Relaxed structures: Cmc21 K2S3(110) on P42/mnm SnO2(100)

2 cells of K2S3(110) on 6 of SnO2(100), with [1-10] along [001]; the film is strained by +4.5% and −3.0% in the plane and −0.5% along its normal. The learned potential PET-MAD placed the film on the substrate, for up to three pairs of terminations. DFT then relaxed up to 6 Å on each side of the interface, with the rest of the substrate held and the rest of the film rigid, and the same atoms of each slab alone.

The interface (32 K, 96 O, 48 S and 48 Sn atoms), relaxed in r2SCAN+rVV10:
224
Lattice="6.4097 0 0 0 14.2559 0 0 0 56" pbc="T T F"
O 3.204 1.725 6.897
O 6.409 1.725 6.897
O 3.204 6.477 6.897
O 6.409 6.477 6.897
O 3.204 11.229 6.897
O 6.409 11.229 6.897
Sn 1.601 2.321 7.931
Sn 4.806 2.321 7.931
Sn 1.601 7.073 7.931
Sn 4.806 7.073 7.931
Sn 1.601 11.825 7.931
Sn 4.806 11.825 7.931
O 0 3.425 8.79
O 3.205 3.425 8.79
O 0 8.177 8.79
O 3.205 8.177 8.79
O 0 12.929 8.79
O 3.205 12.929 8.79
O 1.601 0.973 9.448
O 4.806 0.973 9.448
O 1.601 5.725 9.448
O 4.806 5.725 9.448
O 1.601 10.477 9.448
O 4.806 10.477 9.448
Sn 3.203 0.005 10.333
Sn 6.408 0.005 10.333
Sn 3.203 4.757 10.333
Sn 6.408 4.757 10.333
Sn 3.203 9.509 10.333
Sn 6.408 9.509 10.333
O 1.601 3.822 11.24
O 4.806 3.822 11.24
O 1.601 8.574 11.24
O 4.806 8.574 11.24
O 1.601 13.326 11.24
O 4.806 13.326 11.24
O 0 1.451 11.792
O 3.205 1.451 11.792
O 0 6.203 11.792
O 3.205 6.203 11.792
O 0 10.955 11.792
O 3.205 10.955 11.792
Sn 1.602 2.376 12.705
Sn 4.807 2.376 12.705
Sn 1.602 7.128 12.705
Sn 4.807 7.128 12.705
Sn 1.602 11.88 12.705
Sn 4.807 11.88 12.705
O 0 3.299 13.628
O 3.205 3.299 13.628
O 0 8.052 13.628
O 3.205 8.052 13.628
O 0 12.803 13.628
O 3.205 12.803 13.628
O 1.602 0.923 14.157
O 4.807 0.923 14.157
O 1.602 5.676 14.157
O 4.807 5.676 14.157
O 1.602 10.427 14.157
O 4.807 10.427 14.157
Sn 0 0 15.081
Sn 3.205 0 15.081
Sn 0 4.752 15.081
Sn 3.205 4.752 15.081
Sn 0 9.504 15.081
Sn 3.205 9.504 15.081
O 1.602 3.828 16.004
O 4.807 3.828 16.004
O 1.602 8.58 16.004
O 4.807 8.58 16.004
O 1.602 13.332 16.004
O 4.807 13.332 16.004
O 0 1.452 16.533
O 3.205 1.452 16.533
O 0 6.204 16.533
O 3.205 6.204 16.533
O 0 10.956 16.533
O 3.205 10.956 16.533
Sn 1.602 2.376 17.456
Sn 4.807 2.376 17.456
Sn 1.602 7.128 17.456
Sn 4.807 7.128 17.456
Sn 1.602 11.88 17.456
Sn 4.807 11.88 17.456
O 0 3.299 18.38
O 3.205 3.299 18.38
O 0 8.052 18.38
O 3.205 8.052 18.38
O 0 12.803 18.38
O 3.205 12.803 18.38
O 1.602 0.923 18.909
O 4.807 0.923 18.909
O 1.602 5.676 18.909
O 4.807 5.676 18.909
O 1.602 10.427 18.909
O 4.807 10.427 18.909
Sn 0 0 19.832
Sn 3.205 0 19.832
Sn 0 4.752 19.832
Sn 3.205 4.752 19.832
Sn 0 9.504 19.832
Sn 3.205 9.504 19.832
O 1.604 3.83 20.694
O 4.803 3.835 20.701
O 1.606 8.578 20.781
O 4.805 8.578 20.777
O 1.607 13.335 20.786
O 4.806 13.328 20.78
O 3.207 1.479 21.204
O 6.404 1.45 21.239
O 0.001 6.175 21.343
O 3.203 6.179 21.349
O 0.011 10.954 21.319
O 3.205 10.955 21.319
Sn 1.619 2.394 22.104
Sn 4.779 2.402 22.116
Sn 1.607 11.877 22.234
Sn 4.818 11.867 22.227
Sn 1.615 7.117 22.281
Sn 4.796 7.113 22.272
O 6.407 3.308 22.938
O 3.188 3.376 23.014
O 6.405 8.082 23.116
O 3.213 8.101 23.21
O 0.007 12.832 23.195
O 3.221 12.794 23.188
O 1.667 0.991 23.548
O 4.786 0.979 23.547
O 1.556 5.749 23.838
O 4.826 5.744 23.837
O 4.83 10.52 23.765
O 1.592 10.553 23.804
Sn 0.033 0.156 24.466
Sn 6.37 4.496 24.515
Sn 0.011 9.451 24.578
Sn 3.253 14.241 24.568
Sn 3.163 4.612 24.693
Sn 3.213 9.525 24.771
O 4.794 3.6 25.37
O 1.508 3.689 25.459
O 1.555 8.685 25.628
O 4.884 8.812 25.715
O 1.611 14.001 25.701
O 4.902 14.031 25.756
S 3 11.486 26.586
S 3.265 5.914 26.915
K 6.37 6.952 26.967
K 0.271 13.324 27.644
S 4.589 11.128 27.921
K 3.524 1.372 27.986
S 4.536 4.569 27.988
K 3.218 8.496 28.45
S 0.288 1.95 28.784
S 0.068 9.046 29.149
S 4.462 12.521 29.463
K 1.739 4.66 29.697
S 4.853 5.565 29.764
K 1.631 11.582 29.965
S 0.94 0.733 30.347
S 0.895 7.805 30.601
S 2.467 1.78 31.312
S 2.377 8.95 31.535
K 5.514 2.953 31.614
K 5.341 10.104 31.794
K 4.191 6.505 32.6
K 4.191 13.633 32.6
S 0.968 5.389 32.821
S 0.968 12.517 32.821
S 2.347 4.229 33.877
S 2.347 11.356 33.877
K 1.543 1.045 34.442
K 1.543 8.173 34.442
S 4.738 1.837 34.648
S 4.738 8.965 34.648
S 3.02 5.41 35.461
S 3.02 12.538 35.461
K 6.205 4.609 35.668
K 6.205 11.737 35.668
S 5.409 0.668 36.245
S 5.409 7.796 36.245
S 0.378 1.841 37.29
S 0.378 8.969 37.29
K 3.563 2.941 37.507
K 3.563 10.069 37.507
K 2.291 6.505 38.424
K 2.291 13.633 38.424
S 5.477 5.389 38.646
S 5.477 12.517 38.646
S 0.447 4.229 39.702
S 0.447 11.356 39.702
K 6.053 1.045 40.267
K 6.053 8.173 40.267
S 2.838 1.837 40.473
S 2.838 8.965 40.473
S 1.121 5.41 41.286
S 1.121 12.538 41.286
K 4.305 4.609 41.493
K 4.305 11.737 41.493
S 3.509 0.668 42.07
S 3.509 7.796 42.07
S 4.888 1.841 43.114
S 4.888 8.969 43.114
K 1.663 2.941 43.332
K 1.663 10.069 43.332
K 0.321 6.49 44.251
K 0.321 13.618 44.251
S 3.549 5.402 44.479
S 3.549 12.529 44.479
S 4.928 4.245 45.556
S 4.928 11.373 45.556
K 4.119 1.069 46.119
K 4.119 8.197 46.119
S 0.917 1.848 46.239
S 0.917 8.976 46.239
S 5.53 5.4 47.191
S 5.53 12.528 47.191
K 2.309 4.762 47.304
K 2.309 11.89 47.304
S 1.626 0.843 47.931
S 1.626 7.971 47.931
K 5.852 2.727 48.989
K 5.852 9.855 48.989
S 2.692 2.188 49.089
S 2.692 9.315 49.089

The strained slab of Cmc21 K2S3(110) alone (32 K and 48 S atoms), relaxed in r2SCAN+rVV10:
80
Lattice="6.4097 0 0 0 14.2559 0 0 0 35.84" pbc="T T F"
S 3.195 5.68 6.82
S 3.189 12.812 6.819
K 0.034 6.276 6.913
K 0.027 13.41 6.908
S 4.304 4.349 7.962
S 4.299 11.48 7.957
K 3.59 1.158 8.576
K 3.588 8.287 8.572
S 0.374 1.825 8.711
S 0.374 8.953 8.709
S 4.993 5.384 9.647
S 4.99 12.512 9.644
K 1.802 4.605 9.77
K 1.8 11.733 9.769
S 1.004 0.653 10.329
S 1.004 7.781 10.328
S 2.373 1.829 11.406
S 2.373 8.957 11.404
K 5.604 2.893 11.625
K 5.602 10.02 11.623
K 4.235 6.49 12.55
K 4.235 13.618 12.55
S 1.012 5.374 12.771
S 1.012 12.502 12.771
S 2.391 4.213 13.827
S 2.391 11.341 13.827
K 1.587 1.03 14.392
K 1.587 8.158 14.392
S 4.783 1.822 14.598
S 4.783 8.95 14.598
S 3.065 5.395 15.411
S 3.065 12.523 15.411
K 6.249 4.594 15.618
K 6.249 11.722 15.618
S 5.453 0.653 16.195
S 5.453 7.781 16.195
S 0.422 1.826 17.24
S 0.422 8.954 17.24
K 3.608 2.926 17.457
K 3.608 10.053 17.457
K 2.335 6.49 18.374
K 2.335 13.618 18.374
S 5.522 5.374 18.596
S 5.522 12.502 18.596
S 0.491 4.213 19.652
S 0.491 11.341 19.652
K 6.097 1.03 20.217
K 6.097 8.158 20.217
S 2.883 1.822 20.423
S 2.883 8.95 20.423
S 1.165 5.395 21.235
S 1.165 12.523 21.235
K 4.349 4.594 21.443
K 4.349 11.722 21.443
S 3.553 0.653 22.02
S 3.553 7.781 22.02
S 4.932 1.826 23.064
S 4.932 8.954 23.064
K 1.708 2.926 23.282
K 1.708 10.053 23.282
K 0.365 6.475 24.201
K 0.365 13.603 24.201
S 3.593 5.386 24.429
S 3.593 12.514 24.429
S 4.972 4.23 25.506
S 4.972 11.358 25.506
K 4.163 1.054 26.069
K 4.163 8.182 26.069
S 0.962 1.833 26.189
S 0.962 8.961 26.189
S 5.574 5.385 27.141
S 5.574 12.513 27.141
K 2.353 4.747 27.254
K 2.353 11.875 27.254
S 1.67 0.828 27.881
S 1.67 7.955 27.881
K 5.896 2.712 28.939
K 5.896 9.84 28.939
S 2.736 2.172 29.039
S 2.736 9.3 29.039
